Relaxed surfaces of PdZnF6 (R-3)

Miller indices refer to the conventional cell with roughly a = 4.8 Å, c = 13.6 Å. A slab's termination, or an adsorbate's site, needn't be the most stable one. Unless it was free, the lattice is the bulk crystal's, which may come from another functional.

A (01-12) slab (18 F, 3 Pd and 3 Zn atoms), relaxed in r2SCAN+rVV10:
24
Lattice="4.8676 0 0 0 5.3514 0 0 0 24.9453" pbc="T T F"
F 0.686 0.687 7.103
F 3.998 2.545 8.258
F 3.307 5.245 8.288
Pd 4.861 0.908 8.814
Zn 2.511 3.605 9.007
F 1.553 1.925 9.31
F 0.838 4.603 9.332
F 4.135 1.161 10.628
F 3.304 3.833 10.786
F 0.925 3.067 11.836
F 1.62 0.34 11.877
Zn 0 1.386 12.473
Pd 2.434 4.061 12.473
F 3.247 2.431 13.068
F 3.943 5.056 13.109
F 1.563 4.29 14.16
F 0.732 1.611 14.317
F 3.315 0.846 15.635
F 4.029 3.52 15.614
Zn 2.357 4.517 15.938
Pd 0.007 1.863 16.131
F 0.87 0.226 16.687
F 1.56 2.878 16.658
F 4.181 2.085 17.843

A (01-15) slab (60 F, 10 Pd and 10 Zn atoms), relaxed in r2SCAN+rVV10:
80
Lattice="8.7192 0 0 -2.7174 9.3483 0 0 0 25.7444" pbc="T T F"
F 6.104 3.625 6.565
F 5.027 8.136 6.699
F 5.763 0.572 7.245
F 4.38 5.497 7.293
F 3.933 2.908 7.973
F 2.739 7.427 7.992
Pd 5.352 4.202 8.157
Pd 4.113 8.65 8.213
F 6.842 5.413 8.356
F 8.225 0.701 8.473
Zn 4.738 1.315 8.714
F 3.153 0.161 8.949
F 1.848 4.772 8.905
F 6.314 2.671 9.108
F 5.11 7.388 9.264
Zn -0.481 2.312 9.521
F 0.155 6.732 9.612
Zn -1.773 6.93 9.561
F 1.464 2.038 9.734
F 4.602 4.703 9.927
F 3.108 9.312 9.869
F -0.297 4.109 10.268
F -1.659 8.755 10.431
Pd 1.164 5.361 10.53
Pd 2.456 0.678 10.657
F 3.95 1.935 10.709
F 2.598 6.61 10.776
F 7.898 1.405 11.252
F 6.567 6.044 11.282
F 2.19 4.035 11.464
F 0.818 8.714 11.536
Zn 4.166 3.834 11.605
Zn 2.785 8.346 11.73
F 6.101 3.332 11.855
F 4.762 8.045 11.886
F 0.419 5.961 12.25
F 1.764 1.242 12.359
F 5.724 0.788 12.653
F 4.334 5.508 12.683
Pd 7.136 2.074 12.872
Pd 5.777 6.748 12.872
F -0.172 3.36 13.091
F -1.499 7.989 13.062
F 3.789 2.907 13.386
F 2.416 7.536 13.494
F 8.17 0.817 13.89
F 6.792 5.452 13.858
Zn 0.05 5.151 14.015
Zn 1.387 0.314 14.139
F 2.017 4.782 14.209
F 3.362 0.114 14.28
F 6.373 2.743 14.493
F 4.987 7.453 14.463
F 1.603 2.214 15.035
F 0.237 6.887 14.968
Pd 3.097 3.47 15.087
Pd 1.671 8.136 15.215
F 4.494 4.742 15.314
F 5.85 0.039 15.476
F -1.767 8.794 15.817
F -0.273 4.185 15.876
F 4.088 2.111 16.01
F 2.68 6.765 16.133
Zn 6.033 1.837 16.224
Zn 4.608 6.567 16.183
F 6.444 6.108 16.48
F 7.957 1.477 16.636
F 2.399 3.988 16.796
F 0.987 8.725 16.839
Zn 0.814 2.834 17.03
F 6.046 3.448 17.271
F 4.712 8.083 17.388
Pd -1.278 4.847 17.531
Pd -2.517 9.294 17.587
F 1.619 1.241 17.771
F 0.096 6.069 17.753
F -0.211 3.577 18.499
F -1.545 8 18.452
F 6.527 5.361 19.046
F 8.168 0.524 19.18

A (0001) slab (36 F, 6 Pd and 6 Zn atoms), relaxed in r2SCAN+rVV10:
48
Lattice="4.8676 0 0 0 8.431 0 0 0 27.9421" pbc="T T F"
F 3.181 0.283 8.191
F 0.794 6.797 8.237
F 0.868 1.523 8.301
F 3.386 5.495 8.298
F 3.187 2.908 8.362
F 0.792 4.126 8.401
Zn 0.014 8.351 9.056
Pd 2.427 1.583 9.385
Pd 0.015 5.464 9.393
F 1.604 0.058 10.423
F 4.067 7.029 10.418
F 4.049 1.423 10.457
F 1.664 2.809 10.637
F 4.062 4.216 10.602
F 1.586 5.594 10.592
Zn 0.006 2.854 11.738
Zn 2.432 6.972 11.657
F 0.742 1.356 12.833
F 0.815 7.116 12.836
F 3.324 8.368 12.815
F 3.226 2.852 12.876
F 0.861 4.232 12.885
F 3.222 5.582 12.878
Pd 0 0 13.971
Pd 2.434 4.215 13.971
F 1.544 0.063 15.127
F 4.053 1.315 15.106
F 1.646 2.849 15.064
F 4.006 4.199 15.057
F 1.642 5.579 15.066
F 4.126 7.075 15.11
Zn 4.862 5.577 16.204
Zn 2.436 1.458 16.285
F 3.282 2.837 17.35
F 0.805 4.215 17.34
F 3.203 5.621 17.305
F 0.801 1.402 17.524
F 0.819 7.008 17.485
F 3.264 8.373 17.519
Pd 4.852 2.967 18.549
Pd 2.441 6.848 18.557
Zn 4.854 0.08 18.887
F 4.076 4.305 19.541
F 1.482 2.936 19.644
F 1.68 5.523 19.58
F 4 6.908 19.641
F 4.073 1.634 19.705
F 1.686 8.148 19.751

A (01-12) slab (30 F, 5 Pd and 5 Zn atoms), relaxed in r2SCAN+rVV10 with the first 14 atoms held:
40
Lattice="4.8676 0 0 0 5.3514 0 0 0 32.1201" pbc="T T F"
F 3.232 2.406 13.026
F 3.993 5.024 13.042
F 1.672 4.298 14.218
F 0.762 1.611 14.315
F 3.308 0.885 15.491
F 4.07 3.503 15.507
Pd 0 1.848 16.06
Zn 2.434 4.523 16.06
F 0.798 0.192 16.613
F 1.56 2.81 16.629
F 4.106 2.084 17.805
F 3.196 4.749 17.902
F 1.636 1.289 19.094
F 0.874 4.023 19.078
F 0.669 0.691 7.076
F 3.973 2.548 8.229
F 3.288 5.247 8.257
Pd 4.839 0.913 8.786
Zn 2.487 3.61 8.98
F 1.525 1.933 9.294
F 0.817 4.612 9.314
F 4.117 1.164 10.599
F 3.252 3.827 10.764
F 1.633 0.356 11.911
F 0.896 3.088 11.885
Zn 4.857 1.383 12.437
Pd 2.439 4.061 12.483
Pd 2.429 4.985 19.637
Zn 0.01 2.312 19.683
F 3.972 0.607 20.235
F 3.234 3.339 20.209
F 1.616 5.22 21.356
F 0.75 2.531 21.521
F 3.342 1.762 22.826
F 4.05 4.435 22.806
Zn 2.381 0.085 23.14
Pd 0.029 2.782 23.334
F 0.894 1.147 23.891
F 1.58 3.8 23.863
F 4.198 3.005 25.044
